Relaxed structures from a DFT study of these cases:
- tricarbonyl(trimethylenemethane)ruthenium adsorbed on a full inhibitor layer of butanal (bound by butanal → C4H7O* + ½ H2; 5.9 per nm²) on bare Mo(110)
- the reaction Ru(tmm)(CO)3 → C7H5O3Ru* + H* (by C-H scission; Ru(tmm)(CO)3 = tricarbonyl(trimethylenemethane)ruthenium) at a full inhibitor layer of butanal (bound by butanal → C4H7O* + ½ H2; 5.9 per nm²) on bare Mo(110)
- the reaction [C4H7O]* + Ru(tmm)(CO)3 → [C4H7O]Ru(tmm)(CO)2* + CO (Ru(tmm)(CO)3 = tricarbonyl(trimethylenemethane)ruthenium) at a full inhibitor layer of butanal (bound by butanal → C4H7O* + ½ H2; 5.9 per nm²) on bare Mo(110)
- tricarbonyl(trimethylenemethane)ruthenium adsorbed on a full inhibitor layer of butanal (bound by butanal → C4H7O* + ½ H2; 5.9 per nm²), less one molecule per cell, on bare Mo(110)
- the reaction Ru(tmm)(CO)3 → Ru(tmm)(CO)2* + CO* (Ru(tmm)(CO)3 = tricarbonyl(trimethylenemethane)ruthenium) at a full inhibitor layer of butanal (bound by butanal → C4H7O* + ½ H2; 5.9 per nm²), less one molecule per cell, on bare Mo(110)
- the reaction Ru(tmm)(CO)3 → C7H5O3Ru* + H* (by C-H scission; Ru(tmm)(CO)3 = tricarbonyl(trimethylenemethane)ruthenium) at a full inhibitor layer of butanal (bound by butanal → C4H7O* + ½ H2; 5.9 per nm²), less one molecule per cell, on bare Mo(110)
- the reaction [C4H7O]* + Ru(tmm)(CO)3 → [C4H7O]Ru(tmm)(CO)2* + CO (Ru(tmm)(CO)3 = tricarbonyl(trimethylenemethane)ruthenium) at a full inhibitor layer of butanal (bound by butanal → C4H7O* + ½ H2; 5.9 per nm²), less one molecule per cell, on bare Mo(110)

They can include metastable forms and reference structures, such as a clean host or a free molecule. Learned potentials proposed many of the starting structures, and made any amorphous part.

A slab (C43H69Mo88O12Ru), relaxed in r2SCAN+rVV10 with the first 44 atoms held:
213
Lattice="12.9631 0 0 -6.1003 11.8623 0 0 0 30" pbc="T T F"
Mo 6.482 0 6
Mo 9.15 0.539 6
Mo 11.819 1.078 6
Mo 1.525 1.618 6
Mo 4.194 2.157 6
Mo 6.863 2.696 6
Mo 9.532 3.235 6
Mo -0.762 3.774 6
Mo 1.906 4.314 6
Mo 4.575 4.853 6
Mo 7.244 5.392 6
Mo -3.05 5.931 6
Mo -0.381 6.47 6
Mo 2.288 7.01 6
Mo 4.957 7.549 6
Mo 7.625 8.088 6
Mo -2.669 8.627 6
Mo 0 9.166 6
Mo 2.669 9.706 6
Mo 5.338 10.245 6
Mo -4.957 10.784 6
Mo -2.288 11.323 6
Mo 0 0 8.223
Mo 2.669 0.539 8.223
Mo 5.338 1.078 8.223
Mo 8.007 1.618 8.223
Mo 10.676 2.157 8.223
Mo 0.381 2.696 8.223
Mo 3.05 3.235 8.223
Mo 5.719 3.774 8.223
Mo 8.388 4.314 8.223
Mo -1.906 4.853 8.223
Mo 0.763 5.392 8.223
Mo 3.431 5.931 8.223
Mo 6.1 6.47 8.223
Mo 8.769 7.01 8.223
Mo -1.525 7.549 8.223
Mo 1.144 8.088 8.223
Mo 3.813 8.627 8.223
Mo 6.482 9.166 8.223
Mo -3.813 9.706 8.223
Mo -1.144 10.245 8.223
Mo 1.525 10.784 8.223
Mo 4.194 11.323 8.223
Mo 1.495 1.607 10.424
Mo 4.17 2.166 10.432
Mo 9.557 3.225 10.377
Mo -0.759 3.771 10.427
Mo 2.279 7.009 10.427
Mo -0.003 9.184 10.444
Mo 5.339 10.24 10.406
Mo -2.326 11.33 10.447
Mo 9.11 0.504 10.498
Mo 11.823 1.044 10.459
Mo 6.879 2.705 10.485
Mo 1.907 4.3 10.456
Mo 4.598 4.849 10.495
Mo 7.248 5.404 10.468
Mo -3.045 5.923 10.46
Mo -0.395 6.455 10.456
Mo 4.942 7.535 10.492
Mo 7.643 8.103 10.472
Mo -2.671 8.623 10.512
Mo 2.681 9.7 10.477
Mo -4.935 10.787 10.481
Mo 0.358 11.854 10.472
Mo 10.654 2.21 12.45
Mo 5.354 1.07 12.589
Mo 7.922 1.79 12.634
Mo 3.006 3.165 12.567
Mo 8.463 4.279 12.597
Mo 0.779 5.326 12.562
Mo -1.398 7.543 12.571
Mo 1.146 7.969 12.563
Mo 3.826 8.617 12.581
Mo 6.467 9.127 12.584
Mo 12.815 0.094 12.671
Mo 2.74 0.486 12.695
Mo 0.347 2.654 12.739
Mo 5.565 3.807 12.67
Mo -1.943 4.759 12.66
Mo 3.283 5.893 12.722
Mo 6.228 6.542 12.681
Mo 8.791 6.997 12.748
Mo -1.118 10.211 12.689
Mo 1.556 10.652 12.717
Mo 4.215 11.264 12.716
Mo -3.817 9.712 12.787
H 2.022 2.064 13.745
O 6.965 0.47 13.991
O 10.122 0.996 14.075
O 3.915 4.307 14.127
O -2.404 6.417 14.091
O 2.732 7.517 14.109
O -0.121 4.343 14.224
O 6.325 5.037 14.214
O -4.141 8.362 14.385
O 3.032 10.476 14.437
C -0.343 11.679 14.423
C 11.325 0.356 14.456
C -0.499 1.276 14.626
C 7.651 4.806 14.563
C 6.446 8.136 14.649
C 7.612 8.999 14.592
H -3.34 10.181 14.604
C -0.081 10.249 14.613
C -3.204 11.3 14.603
H -0.937 2.284 14.727
C 8.027 3.405 14.708
H 1.002 10.105 14.73
H 6.785 7.1 14.809
H 7.138 2.78 14.876
H 5.21 0.396 15.161
H 1.578 4.124 15.349
H 8.045 5.519 15.289
H 7.674 9.809 15.317
H 5.062 11.533 15.283
C 4.041 3.874 15.424
C 0.497 4.224 15.436
C -2.065 6.506 15.419
C 2.277 7.747 15.378
H 8.396 0.199 15.549
H 3.682 2.86 15.534
H 9.575 2.201 15.622
H 9.89 3.921 15.636
H -1.002 6.348 15.583
H 4.546 7.937 15.635
H 2.043 8.787 15.556
H -1.767 9.299 15.611
H 5.192 9.558 15.619
C 2.811 11.109 15.626
H -0.262 8.437 15.695
C 5.467 8.509 15.737
C -0.698 9.439 15.731
C 9.101 3.17 15.757
H -5.357 11.841 15.771
C 0.273 0.951 15.888
H 1.086 1.667 15.989
C -3.131 11.527 15.96
H 2.463 5.816 16.168
H 9.017 6.953 16.247
H 4.34 1.361 16.335
H 4.9 5.583 16.273
C 2.154 6.838 16.341
C 4.557 4.567 16.438
C -2.893 6.768 16.429
C -0.1 4.144 16.626
C 3.469 0.844 16.738
H -1.181 4.211 16.705
H -3.393 9.497 16.838
C 3.145 10.665 16.845
H 2.718 1.598 16.983
H 3.654 9.717 16.978
C -3.529 10.563 17.045
C 12.365 0.934 17.145
C 6.06 8.27 17.126
C -0.377 10.051 17.084
H -0.801 11.088 17.097
H 11.709 0.062 17.156
H 11.73 1.823 17.207
C 8.511 3.256 17.159
H 0.689 10.244 17.202
H 7.67 2.564 17.269
H 6.334 7.219 17.254
H 6.962 8.867 17.283
H 8.139 4.26 17.366
H -4.564 10.723 17.362
H 5.144 2.977 17.734
C 1.603 7.206 17.679
H 1.344 8.265 17.675
C 4.698 3.972 17.817
H 1.632 4.452 17.833
H 0.668 6.656 17.839
C -2.408 6.957 17.83
H 8.173 0.337 17.877
H 1.01 2.828 17.892
H 9.25 3.002 17.924
C 0.701 3.878 17.871
H -1.346 6.702 17.885
H 5.352 8.524 17.921
H -0.704 9.411 17.901
H 0.009 0.891 18.052
H -2.481 8.024 18.076
C 2.872 11.478 18.08
H 9.854 0.223 18.321
H 3.71 3.806 18.267
H 6.54 4.977 18.362
Ru -2.183 11.468 18.471
H 9.881 5.106 18.746
H 3.472 7.485 18.741
C 5.538 4.82 18.763
H 8.701 6.416 18.815
H 5.089 5.801 18.921
H 2.793 5.868 18.918
C 9.767 6.182 18.881
C 2.54 6.927 18.851
H -0.96 3.577 19.223
C -0.045 4.171 19.165
H -0.33 5.223 19.244
H 1.62 10.058 19.177
C 2.571 0.497 19.335
C 5.314 0.701 19.292
C 2.534 10.64 19.311
H 3.34 9.935 19.53
H 5.642 4.334 19.734
O 6.115 1.366 19.765
H 2.079 7.22 19.796
C -2.179 10.028 19.795
O 1.748 1.084 19.881
H -2.86 6.438 19.887
H 0.567 3.922 20.033
H 2.399 11.275 20.187
O -2.297 9.233 20.609

A slab (C36H63Mo88O9), relaxed in r2SCAN+rVV10 with the first 44 atoms held:
196
Lattice="12.9631 0 0 -6.1003 11.8623 0 0 0 27.5" pbc="T T F"
Mo 6.482 0 6
Mo 9.15 0.539 6
Mo 11.819 1.078 6
Mo 1.525 1.618 6
Mo 4.194 2.157 6
Mo 6.863 2.696 6
Mo 9.532 3.235 6
Mo -0.762 3.774 6
Mo 1.906 4.314 6
Mo 4.575 4.853 6
Mo 7.244 5.392 6
Mo -3.05 5.931 6
Mo -0.381 6.47 6
Mo 2.288 7.01 6
Mo 4.957 7.549 6
Mo 7.625 8.088 6
Mo -2.669 8.627 6
Mo 0 9.166 6
Mo 2.669 9.706 6
Mo 5.338 10.245 6
Mo -4.957 10.784 6
Mo -2.288 11.323 6
Mo 0 0 8.223
Mo 2.669 0.539 8.223
Mo 5.338 1.078 8.223
Mo 8.007 1.618 8.223
Mo 10.676 2.157 8.223
Mo 0.381 2.696 8.223
Mo 3.05 3.235 8.223
Mo 5.719 3.774 8.223
Mo 8.388 4.314 8.223
Mo -1.906 4.853 8.223
Mo 0.763 5.392 8.223
Mo 3.431 5.931 8.223
Mo 6.1 6.47 8.223
Mo 8.769 7.01 8.223
Mo -1.525 7.549 8.223
Mo 1.144 8.088 8.223
Mo 3.813 8.627 8.223
Mo 6.482 9.166 8.223
Mo -3.813 9.706 8.223
Mo -1.144 10.245 8.223
Mo 1.525 10.784 8.223
Mo 4.194 11.323 8.223
Mo 1.513 1.587 10.421
Mo 4.181 2.185 10.413
Mo 9.544 3.221 10.391
Mo 2.285 7.016 10.439
Mo 0.005 9.19 10.447
Mo 5.332 10.246 10.412
Mo -4.952 10.757 10.418
Mo -2.307 11.337 10.422
Mo 9.117 0.514 10.508
Mo 11.818 1.045 10.47
Mo 6.881 2.705 10.493
Mo -0.768 3.754 10.454
Mo 1.899 4.303 10.459
Mo 4.596 4.86 10.499
Mo 7.244 5.405 10.493
Mo 9.911 5.916 10.476
Mo -0.39 6.459 10.466
Mo 4.948 7.536 10.498
Mo 7.631 8.086 10.458
Mo -2.66 8.623 10.503
Mo 2.691 9.707 10.477
Mo 0.355 11.861 10.463
Mo 2.663 0.527 12.527
Mo 10.65 2.165 12.514
Mo 2.968 3.168 12.545
Mo 12.911 0.052 12.605
Mo 5.29 1.095 12.553
Mo 8.459 4.247 12.623
Mo 0.776 5.33 12.562
Mo -1.379 7.557 12.588
Mo 1.132 8.017 12.586
Mo 3.837 8.638 12.569
Mo 6.485 9.107 12.574
Mo -3.74 9.721 12.634
Mo 7.883 1.736 12.662
Mo 0.394 2.635 12.721
Mo 5.538 3.835 12.679
Mo -1.969 4.753 12.693
Mo 3.315 5.913 12.726
Mo 6.237 6.52 12.708
Mo 1.574 10.722 12.705
Mo 8.828 6.992 12.753
Mo -1.169 10.224 12.767
Mo 4.208 11.335 12.774
O 6.867 0.381 14.045
O -2.377 6.447 14.114
O 2.725 7.57 14.096
O 3.879 4.176 14.176
O -0.163 4.31 14.185
O 10.492 0.954 14.279
O 6.267 5.048 14.277
O -4.037 8.574 14.313
O 2.936 10.523 14.42
C -0.541 11.835 14.449
C 11.659 0.253 14.552
C -0.085 1.087 14.607
C 7.594 4.782 14.58
C 6.591 8.109 14.637
C 7.664 9.089 14.562
C 7.981 3.381 14.716
H -0.445 2.108 14.818
H 7.052 7.117 14.775
H 7.106 2.741 14.9
C -0.705 10.472 14.934
H 5.051 0.771 15.016
H -4.445 11.801 15.21
H 8.029 5.479 15.298
C 2.181 7.819 15.327
H 7.667 9.91 15.277
H 0.225 10.017 15.276
H 5.412 11.369 15.333
C 3.999 3.668 15.443
C 0.421 4.236 15.421
H 1.502 4.347 15.385
C -2.05 6.645 15.438
H 1.845 8.842 15.445
H 3.764 2.605 15.494
H 4.685 7.671 15.516
H 8.468 0.293 15.567
C 0.998 0.717 15.618
H 9.562 2.21 15.623
H 9.865 3.929 15.56
H -0.978 6.593 15.62
H 5.156 9.346 15.622
H -2.673 10.93 15.642
C 2.799 11.162 15.617
H 1.634 1.602 15.737
C 9.084 3.18 15.741
C 5.539 8.326 15.699
H -2.183 9.289 15.953
C -1.82 10.317 15.953
H 2.49 5.93 16.171
H 8.977 6.977 16.155
C 2.084 6.926 16.308
H 4.615 5.413 16.412
C -2.933 6.9 16.402
C 4.368 4.361 16.52
H -1.286 3.821 16.576
C -0.209 3.966 16.564
C 3.163 10.662 16.803
H 3.574 9.661 16.878
H 6.846 11.163 16.94
C 0.473 0.276 16.985
C 6.088 8.062 17.101
C 8.549 3.329 17.161
H 6.405 7.018 17.196
H 7.711 2.646 17.333
H 8.19 4.344 17.337
H 6.956 8.691 17.315
H -0.266 0.988 17.364
C -1.367 10.724 17.355
H -0.958 11.739 17.361
C 1.446 7.254 17.616
H 1.128 8.302 17.611
H 1.287 0.202 17.712
H 0.537 6.651 17.726
H -0.581 10.053 17.711
H 8.688 0.565 17.836
H 4.736 2.698 17.812
C 0.552 3.805 17.848
H 1.481 4.377 17.781
C -2.558 7.226 17.81
H 9.319 3.109 17.906
C 4.444 3.751 17.891
H -1.477 7.125 17.939
H 5.336 8.251 17.872
H 0.86 2.76 17.972
H -2.784 8.286 17.989
H -2.19 10.686 18.073
C 3.068 11.47 18.059
H 3.448 3.745 18.354
H 6.41 4.507 18.424
H 4.082 11.714 18.407
H 8.578 6.503 18.731
H 3.27 7.574 18.748
C 5.395 4.497 18.821
H 9.902 5.338 18.761
C 2.354 6.985 18.814
H 5.076 5.534 18.945
H 2.644 5.933 18.858
C 9.659 6.396 18.853
H 1.297 10.542 18.906
H -0.538 5.267 19.038
C -0.239 4.219 19.084
H -1.15 3.621 19.176
C 2.327 10.763 19.192
H 2.811 9.818 19.446
H 5.423 4.034 19.809
H 1.854 7.234 19.753
H -3.048 6.72 19.864
H 0.348 4.074 19.993
H 2.303 11.379 20.093

A slab (C39H62Mo88O11Ru), relaxed in r2SCAN+rVV10 with the first 44 atoms held:
201
Lattice="12.9631 0 0 -6.1003 11.8623 0 0 0 30" pbc="T T F"
Mo 6.482 0 6
Mo 9.15 0.539 6
Mo 11.819 1.078 6
Mo 1.525 1.618 6
Mo 4.194 2.157 6
Mo 6.863 2.696 6
Mo 9.532 3.235 6
Mo -0.762 3.774 6
Mo 1.906 4.314 6
Mo 4.575 4.853 6
Mo 7.244 5.392 6
Mo -3.05 5.931 6
Mo -0.381 6.47 6
Mo 2.288 7.01 6
Mo 4.957 7.549 6
Mo 7.625 8.088 6
Mo -2.669 8.627 6
Mo 0 9.166 6
Mo 2.669 9.706 6
Mo 5.338 10.245 6
Mo -4.957 10.784 6
Mo -2.288 11.323 6
Mo 0 0 8.223
Mo 2.669 0.539 8.223
Mo 5.338 1.078 8.223
Mo 8.007 1.618 8.223
Mo 10.676 2.157 8.223
Mo 0.381 2.696 8.223
Mo 3.05 3.235 8.223
Mo 5.719 3.774 8.223
Mo 8.388 4.314 8.223
Mo -1.906 4.853 8.223
Mo 0.763 5.392 8.223
Mo 3.431 5.931 8.223
Mo 6.1 6.47 8.223
Mo 8.769 7.01 8.223
Mo -1.525 7.549 8.223
Mo 1.144 8.088 8.223
Mo 3.813 8.627 8.223
Mo 6.482 9.166 8.223
Mo -3.813 9.706 8.223
Mo -1.144 10.245 8.223
Mo 1.525 10.784 8.223
Mo 4.194 11.323 8.223
Mo 1.52 1.588 10.438
Mo 4.177 2.168 10.429
Mo 9.54 3.226 10.382
Mo 9.896 5.91 10.418
Mo 2.293 7.028 10.436
Mo -2.647 8.616 10.441
Mo 0.006 9.188 10.406
Mo -4.958 10.767 10.415
Mo 6.472 0.001 10.461
Mo 9.129 0.519 10.494
Mo 11.819 1.064 10.464
Mo 6.867 2.69 10.509
Mo -0.752 3.768 10.467
Mo 1.899 4.309 10.474
Mo 4.601 4.853 10.492
Mo 7.25 5.389 10.497
Mo -0.375 6.462 10.474
Mo 4.966 7.557 10.49
Mo 7.643 8.098 10.455
Mo 2.677 9.725 10.469
Mo 5.326 10.237 10.456
Mo -2.302 11.321 10.453
Mo 10.63 2.149 12.523
Mo -1.506 7.538 12.507
Mo -0.027 0.082 12.622
Mo 2.665 0.53 12.551
Mo 7.954 1.76 12.627
Mo 2.961 3.155 12.579
Mo -1.921 4.761 12.619
Mo 3.423 5.937 12.602
Mo 8.819 6.997 12.624
Mo 1.151 8.038 12.617
Mo 6.548 9.117 12.638
Mo -1.151 10.2 12.583
Mo 5.263 1.085 12.693
Mo 5.572 3.819 12.706
Mo 8.524 4.314 12.687
Mo 0.77 5.448 12.682
Mo 6.268 6.541 12.697
Mo 3.788 8.566 12.685
Mo -3.82 9.644 12.688
Mo 1.519 10.734 12.679
Mo 0.411 2.678 12.759
Mo 4.241 11.361 12.758
O 7.04 0.469 14.048
O 3.854 4.339 14.059
O -0.381 4.362 14.131
O 10.441 0.958 14.299
O 6.281 5.11 14.273
O 3.665 7.202 14.314
O -3.843 8.327 14.35
O 2.999 10.55 14.299
C 11.641 0.309 14.543
H -0.626 10.482 14.482
C -0.134 1.176 14.623
C 7.595 4.77 14.623
C 1.228 6.978 14.627
C 2.435 7.79 14.57
C 7.945 9.012 14.612
C -1.196 11.491 14.55
C 5.852 0.683 14.736
H -0.546 2.2 14.718
H 6.806 2.866 14.676
C 7.805 3.325 14.693
C 6.694 8.251 14.709
H 1.488 5.913 14.809
H 6.947 7.193 14.866
H -3.293 11.265 14.969
H 2.51 8.596 15.293
H -4.881 9.806 15.349
H 5.475 11.401 15.312
C 3.83 4.401 15.428
H 8.024 5.419 15.39
H 4.743 8.915 15.437
C -0.458 4.407 15.5
H -2.429 5.02 15.475
H -0.758 7.068 15.487
H 0.1 8.586 15.451
C -2.35 11.404 15.522
H 5.915 1.326 15.612
H 3.487 2.388 15.635
C 0.228 7.518 15.643
C 2.955 10.829 15.622
H 8.673 1.667 15.732
C 0.742 0.914 15.839
H 1.651 1.512 15.752
C 8.606 2.75 15.849
H 9.637 3.107 15.833
H 3.996 5.401 15.806
C 5.742 8.708 15.814
H -5.044 11.73 15.848
H 0.472 4.14 16.001
H -2.191 9.299 16.02
H 0.924 10.465 15.953
H 3.655 0.49 16.056
C -1.587 4.743 16.115
H 3.908 11.107 16.054
C 3.621 3.322 16.175
H 6.115 9.649 16.238
C 1.875 10.733 16.401
H 5.362 6.698 16.477
C -2.204 10.265 16.53
C 5.651 7.656 16.911
C 0.699 7.312 17.081
H -1.278 10.372 17.102
C 0.032 1.223 17.158
H -0.332 2.253 17.18
H 6.9 2.726 17.198
C 7.94 3.069 17.191
H 1.678 7.773 17.236
H -3.04 10.264 17.234
H 12.133 0.568 17.303
H 0.793 6.249 17.314
H 7.921 4.142 17.396
H 6.618 7.515 17.403
H 9.382 6.041 17.503
C -1.803 4.804 17.591
C 3.567 3.291 17.667
H -2.094 6.959 17.708
H 4.911 7.922 17.669
H 0.008 7.758 17.801
H 10.61 3.91 17.912
C 1.881 10.997 17.874
H 9.748 0.392 18.03
H 0.701 1.074 18.009
H 4.258 2.515 18.025
H 8.457 2.577 18.019
H 2.572 2.944 17.979
H 3.201 5.402 18.047
C -2.606 6.04 17.997
H -0.843 4.777 18.116
H 4.904 4.941 18.099
H 1.18 11.815 18.091
H 3.964 10.536 18.285
C 3.893 4.612 18.351
H 1.469 10.122 18.393
C 3.242 11.338 18.467
O 7.095 10.134 18.713
H -2.778 6.062 19.075
H 3.831 4.512 19.435
C 6.62 9.485 19.527
H 3.17 11.484 19.546
O 3.047 8.126 19.862
O 7.003 5.758 19.967
C 4.122 8.235 20.24
C 6.572 6.76 20.314
Ru 5.889 8.432 20.947
H 5.972 11.034 22.121
H -4.884 9.752 22.217
C 7.498 8.867 22.444
C 5.438 10.12 22.35
H 4.386 10.228 22.581
H 8.061 7.993 22.748
C 6.159 9.025 22.921
C 5.415 7.81 23.048
H 4.363 7.867 23.296
H 5.932 6.913 23.365

A slab (C39H62Mo88O11Ru), relaxed in r2SCAN+rVV10 with the first 44 atoms held:
201
Lattice="12.9631 0 0 -6.1003 11.8623 0 0 0 30" pbc="T T F"
Mo 6.482 0 6
Mo 9.15 0.539 6
Mo 11.819 1.078 6
Mo 1.525 1.618 6
Mo 4.194 2.157 6
Mo 6.863 2.696 6
Mo 9.532 3.235 6
Mo -0.762 3.774 6
Mo 1.906 4.314 6
Mo 4.575 4.853 6
Mo 7.244 5.392 6
Mo -3.05 5.931 6
Mo -0.381 6.47 6
Mo 2.288 7.01 6
Mo 4.957 7.549 6
Mo 7.625 8.088 6
Mo -2.669 8.627 6
Mo 0 9.166 6
Mo 2.669 9.706 6
Mo 5.338 10.245 6
Mo -4.957 10.784 6
Mo -2.288 11.323 6
Mo 0 0 8.223
Mo 2.669 0.539 8.223
Mo 5.338 1.078 8.223
Mo 8.007 1.618 8.223
Mo 10.676 2.157 8.223
Mo 0.381 2.696 8.223
Mo 3.05 3.235 8.223
Mo 5.719 3.774 8.223
Mo 8.388 4.314 8.223
Mo -1.906 4.853 8.223
Mo 0.763 5.392 8.223
Mo 3.431 5.931 8.223
Mo 6.1 6.47 8.223
Mo 8.769 7.01 8.223
Mo -1.525 7.549 8.223
Mo 1.144 8.088 8.223
Mo 3.813 8.627 8.223
Mo 6.482 9.166 8.223
Mo -3.813 9.706 8.223
Mo -1.144 10.245 8.223
Mo 1.525 10.784 8.223
Mo 4.194 11.323 8.223
Mo 1.522 1.59 10.444
Mo 4.175 2.169 10.429
Mo 9.542 3.225 10.381
Mo 9.897 5.909 10.416
Mo 2.294 7.026 10.437
Mo -2.648 8.615 10.441
Mo 0.004 9.188 10.402
Mo -4.96 10.765 10.419
Mo 6.472 0 10.456
Mo 9.129 0.519 10.492
Mo 11.821 1.063 10.463
Mo 6.869 2.692 10.505
Mo -0.75 3.768 10.466
Mo 1.902 4.308 10.481
Mo 4.6 4.853 10.492
Mo 7.25 5.389 10.494
Mo -0.375 6.46 10.472
Mo 4.962 7.558 10.491
Mo 7.642 8.097 10.459
Mo 2.677 9.724 10.472
Mo 5.326 10.235 10.457
Mo -2.306 11.322 10.453
Mo 10.634 2.149 12.519
Mo -1.511 7.535 12.506
Mo -0.028 0.08 12.622
Mo 2.67 0.53 12.559
Mo 7.957 1.757 12.623
Mo 2.963 3.161 12.597
Mo -1.917 4.758 12.623
Mo 3.42 5.94 12.616
Mo 8.824 6.998 12.623
Mo 1.141 8.041 12.604
Mo -1.152 10.204 12.571
Mo 5.272 1.096 12.678
Mo 5.57 3.818 12.7
Mo 8.531 4.312 12.682
Mo 0.77 5.444 12.681
Mo 6.263 6.539 12.689
Mo 3.791 8.567 12.692
Mo 6.533 9.11 12.655
Mo -3.83 9.641 12.691
Mo 1.515 10.733 12.676
Mo 0.411 2.676 12.761
Mo 4.238 11.358 12.752
O 7.035 0.47 14.045
O 3.868 4.341 14.09
O -0.37 4.353 14.131
O 10.426 0.958 14.29
O 6.319 5.095 14.25
O 3.599 7.225 14.324
O 3.008 10.521 14.287
O -3.841 8.325 14.352
C 11.622 0.304 14.534
H -0.669 10.502 14.474
C -1.218 11.522 14.52
C -0.148 1.163 14.623
C 7.628 4.75 14.62
C 1.171 6.974 14.621
C 2.362 7.799 14.576
C 7.937 8.996 14.613
C 5.844 0.699 14.723
H -0.551 2.188 14.728
H 6.814 2.859 14.67
C 7.819 3.302 14.689
C 6.693 8.22 14.727
H 1.443 5.915 14.816
H 6.961 7.159 14.842
H -3.332 11.364 14.887
H 2.427 8.611 15.292
H 5.446 11.4 15.305
C 3.962 4.519 15.442
H 8.048 5.397 15.393
H -0.842 7.031 15.427
H -0.025 8.572 15.364
H -4.897 9.792 15.35
C -0.412 4.345 15.502
C -2.394 11.474 15.462
H 5.899 1.343 15.597
H -2.398 4.911 15.556
C 0.128 7.515 15.595
C 2.935 10.804 15.611
H 8.657 1.631 15.731
H 4.338 5.5 15.712
H 4.779 8.381 15.742
C 0.72 0.876 15.839
H 1.63 1.476 15.772
C 8.606 2.715 15.848
H 9.642 3.054 15.837
H -5.063 11.693 15.824
C 5.826 8.622 15.916
H -2.289 9.361 15.942
H 0.894 10.458 15.867
H 3.634 0.562 15.996
H 3.272 2.636 16.018
H 0.533 4.073 15.969
H 5.885 9.707 16.051
H 3.88 11.073 16.067
C -1.535 4.621 16.159
C 3.642 3.603 16.35
C 1.827 10.728 16.351
C -2.309 10.323 16.46
H 6.237 6.844 17.086
C 0.555 7.375 17.054
H -3.172 10.326 17.131
H -1.405 10.415 17.071
C 0.003 1.152 17.16
H -0.332 2.189 17.219
H 6.896 2.697 17.192
C 7.935 3.042 17.185
H 1.545 7.811 17.21
C 6.305 7.931 17.194
H 12.086 0.514 17.276
H 7.913 4.117 17.379
H 0.599 6.325 17.35
H 7.352 8.179 17.399
C -1.712 4.571 17.639
H 9.477 5.815 17.689
H -0.141 7.887 17.724
C 3.786 3.862 17.815
C 1.762 11.036 17.813
H 10.71 3.655 17.906
H -1.986 6.704 17.926
H 7.159 0.006 17.963
H 9.647 0.396 18.002
H 0.661 0.958 18.011
H 8.451 2.558 18.019
H 4.258 4.839 17.96
H -0.738 4.504 18.135
H 5.709 8.226 18.061
H 1.797 4.618 18.22
C -2.499 5.771 18.158
H 4.464 3.121 18.252
H 1.307 10.184 18.336
H 1.941 2.867 18.385
H 3.805 10.553 18.368
C 3.094 11.377 18.463
C 2.454 3.814 18.561
O 3.676 0.732 18.768
H -2.237 8.957 18.994
H -2.641 5.717 19.239
H -3.874 8.167 19.249
C 3.125 0.024 19.481
O 6.339 10.584 19.485
H 2.967 11.586 19.527
H 2.596 3.926 19.639
C -3.082 8.788 19.649
C 7.399 10.645 19.912
Ru -3.807 10.643 20.668
H -1.04 9.968 20.888
C -2.875 8.825 21.063
H 8.08 8.133 21.503
C -1.911 9.785 21.505
C -4.067 8.755 21.85
C 1.929 0.015 22.086
H -1.787 9.949 22.568
H -3.994 8.894 22.921
O 1.731 0.729 22.957
